Relaxed structures from a DFT study of a free-standing (101) film of 12 cation layers cut from polar orthorhombic (Pca21) Hf0.5Zr0.5O2; polar axis c, Hf and Zr in alternate planes, bare

They can include metastable forms, forms that only their symmetry keeps from distorting, and reference structures, such as a clean host or a free molecule. Many lattices were held, and may come from another functional. Learned potentials proposed many of the starting structures, and made any amorphous part.

A film (12 Hf, 48 O and 12 Zr atoms), relaxed in r2SCAN+rVV10:
72
Lattice="5.0387 0 0 0 7.3042 0 0 0 35" pbc="T T F"
O 2.078 1.828 6.985
O 1.677 5.565 7.039
O 4.381 3.063 7.14
Hf 1.162 0.139 7.521
Zr 1.118 3.658 7.546
O 4.266 7.118 7.733
Zr 3.611 1.867 8.681
O 2.661 3.777 9
O 2.281 0.022 9.145
O 0.521 1.723 9.082
Hf 3.639 5.669 9.15
O 0.23 4.455 9.345
O 4.642 6.725 10.57
O 2.864 1.994 10.729
Hf 1.521 3.714 10.879
O 2.501 5.55 10.88
Zr 1.267 0.446 10.991
O 0.415 2.184 11.661
O 0.442 4.696 12.394
O 2.472 0.22 12.616
Zr 3.809 5.752 12.566
O 2.773 3.718 12.657
Hf 3.758 1.881 12.797
O 4.965 0.142 13.144
O 4.785 2.748 14.345
Zr 1.405 3.88 14.345
O 2.78 5.67 14.353
O 2.439 1.841 14.52
Hf 1.429 7.278 14.619
O 0.312 5.54 15.05
O 0.331 0.786 16.127
Zr 3.772 2.005 16.242
O 2.397 3.823 16.153
Hf 3.762 5.409 16.415
O 2.704 7.235 16.362
O 4.828 3.66 16.934
O 2.697 1.941 17.978
O 4.829 6.178 17.963
Zr 1.376 0.115 18.084
Hf 1.387 3.535 18.242
O 2.456 5.344 18.203
O 0.269 1.763 18.72
O 2.464 0.091 19.815
O 0.327 4.239 19.81
Zr 3.799 5.515 19.875
Hf 3.802 1.644 20.144
O 2.726 3.441 20.053
O 4.917 7.155 20.473
O 2.708 5.563 21.614
O 4.903 2.293 21.726
Zr 1.413 3.6 21.718
Hf 1.342 7.108 21.926
O 2.481 1.53 21.964
O 0.257 5.228 22.243
O 4.997 0.205 23.411
O 2.594 3.684 23.35
Hf 3.805 5.275 23.582
Zr 3.779 1.889 23.743
O 2.404 6.824 23.799
O 4.92 3.508 24.213
O 2.334 1.807 25.298
Zr 1.103 7.089 25.349
O 4.441 5.885 25.471
O 4.824 1.414 25.736
O 1.91 5.035 25.859
Hf 0.936 3.268 26.07
O 2.078 7.224 27.074
Hf 3.368 1.515 27.21
O 4.332 3.632 27.218
Zr 3.459 5.55 27.196
O 1.897 2.735 27.737
O 4.31 7.123 28.015

A film (12 Hf, 48 O and 12 Zr atoms), relaxed in r2SCAN+rVV10:
72
Lattice="5.0387 0 0 0 7.3042 0 0 0 35.2" pbc="T T F"
O 4.573 2.901 7.009
O 2.102 2.015 7.21
O 2.365 5.745 7.182
Hf 1.335 0.167 7.532
Zr 1.01 4.06 7.528
O 4.968 5.923 7.58
Zr 3.62 2.184 8.693
O 0.202 0.977 8.978
O 2.423 3.929 9.015
O 2.608 0.175 9.07
Hf 3.603 5.636 9.06
O 4.956 3.91 9.371
O 4.732 6.357 10.621
O 2.716 2.09 10.717
Zr 1.226 0.339 10.906
O 2.351 5.607 10.881
Hf 1.411 3.723 10.97
O 0.273 2.074 11.484
O 0.324 4.557 12.505
Zr 3.736 5.734 12.539
O 2.436 0.244 12.567
O 2.693 3.712 12.689
Hf 3.707 1.879 12.766
O 4.924 0.099 13.102
O 4.765 2.66 14.329
O 2.714 5.677 14.344
Zr 1.337 3.868 14.403
O 2.399 1.823 14.519
Hf 1.374 7.283 14.601
O 0.269 5.542 15.085
O 0.3 0.775 16.139
Zr 3.724 1.98 16.235
O 2.383 3.797 16.169
O 2.67 7.232 16.347
Hf 3.718 5.404 16.43
O 4.807 3.641 16.923
O 2.671 1.907 17.992
O 4.755 6.199 17.989
Zr 1.341 0.09 18.062
O 2.389 5.338 18.178
Hf 1.344 3.512 18.275
O 0.251 1.744 18.763
O 2.387 0.022 19.821
O 0.305 4.305 19.837
Zr 3.711 5.497 19.885
O 2.676 3.437 20.019
Hf 3.726 1.616 20.135
O 4.807 7.138 20.597
O 2.667 5.447 21.641
O 4.771 2.394 21.696
Zr 1.352 3.603 21.733
O 2.401 1.526 21.869
Hf 1.341 7.035 21.937
O 0.269 5.246 22.496
O 2.493 3.532 23.389
O 0.254 0.479 23.498
Zr 3.713 1.756 23.627
O 2.655 6.936 23.703
Hf 3.707 5.11 23.793
O 4.818 3.375 24.38
O 2.538 1.641 25.346
Zr 1.272 7.064 25.321
O 2.246 5 25.522
O 4.601 5.943 25.475
Hf 1.204 3.255 25.974
O 0.096 1.398 26.114
O 2.167 7.073 27.083
Hf 3.515 1.261 27.251
Zr 3.635 5.322 27.252
O 0.084 4.032 27.364
O 2.636 3.072 27.529
O 4.321 6.914 28.191

A film (12 Hf, 48 O and 12 Zr atoms), relaxed in r2SCAN+rVV10:
72
Lattice="5.0387 0 0 0 7.3042 0 0 0 34.3" pbc="T T F"
O 4.789 3.077 7.006
O 2.651 5.94 6.982
O 0.209 5.84 7.171
Hf 1.452 0.207 7.433
Zr 1.355 4.157 7.431
O 2.238 2.118 7.522
O 4.687 0.625 8.302
Hf 3.939 5.95 8.729
Zr 3.962 2.471 8.767
O 2.678 4.271 9.083
O 0.181 4.21 9.2
O 2.18 7.114 9.191
O 2.677 2.124 10.566
O 4.619 6.555 10.599
O 0.162 2.025 10.7
Hf 1.435 3.823 10.87
Zr 1.398 0.346 11.032
O 2.089 5.659 11.48
O 4.641 4.145 11.918
Hf 3.931 2.193 12.395
Zr 3.937 5.954 12.529
O 2.665 0.521 12.722
O 0.142 0.401 12.817
O 2.121 3.253 12.769
O 4.596 2.763 14.237
O 2.672 5.639 14.223
O 0.154 5.522 14.342
Hf 1.41 0.041 14.491
Zr 1.409 3.823 14.604
O 2.067 1.857 15.125
O 4.622 0.348 15.545
Hf 3.923 5.69 16.047
Zr 3.932 2.161 16.179
O 2.66 4.02 16.335
O 0.14 3.9 16.444
O 2.108 6.763 16.401
O 2.665 1.844 17.86
O 4.591 6.274 17.875
O 0.146 1.72 17.976
Hf 1.402 3.549 18.116
Zr 1.407 0.026 18.237
O 2.066 5.362 18.747
O 4.611 3.853 19.167
Hf 3.913 1.894 19.679
Zr 3.928 5.668 19.804
O 2.655 0.219 19.967
O 2.1 2.971 20.038
O 0.133 0.105 20.084
O 4.593 2.478 21.506
O 2.654 5.346 21.487
O 0.138 5.219 21.591
Hf 1.394 7.055 21.764
Zr 1.404 3.526 21.89
O 2.072 1.562 22.371
O 4.618 0.047 22.825
Hf 3.892 5.371 23.262
Zr 3.937 1.891 23.418
O 2.654 3.715 23.602
O 0.128 3.618 23.74
O 2.101 6.474 23.678
O 2.663 1.538 25.1
O 4.612 5.9 25.108
O 0.126 1.469 25.221
Hf 1.395 3.241 25.542
Zr 1.367 7.064 25.543
O 2.091 5.088 25.991
Hf 3.816 1.564 26.83
O 4.732 3.567 26.751
Zr 3.899 5.495 26.893
O 2.649 7.204 27.113
O 2.257 2.689 27.291
O 0.034 7.104 27.318
